Relaxed crystal structures

Al2WO6 (P42/mnm), relaxed in r2SCAN:
{"group": "P4_2/mnm", "cell": {"a": 4.486, "c": 8.604}, "sites": [["W", "2a", 0, 0, 0], ["Al", "4e", 0, 0, 0.3359], ["O", "4f", 0.3048, 0.3048, 0], ["O", "8j", 0.3017, 0.3017, 0.3338]]}

Al2WO6 (P321), relaxed in r2SCAN:
{"group": "P321", "cell": {"a": 8.269, "c": 4.349}, "sites": [["W", "1a", 0, 0, 0], ["W", "2d", "1/3", "2/3", 0.504], ["Al", "3e", 0.3565, 0, 0], ["Al", "3f", 0.6914, 0, 0.5], ["O", "6g", 0.1216, 0.8977, 0.7635], ["O", "6g", 0.4309, 0.541, 0.7426], ["O", "6g", 0.2249, 0.7823, 0.2652]]}
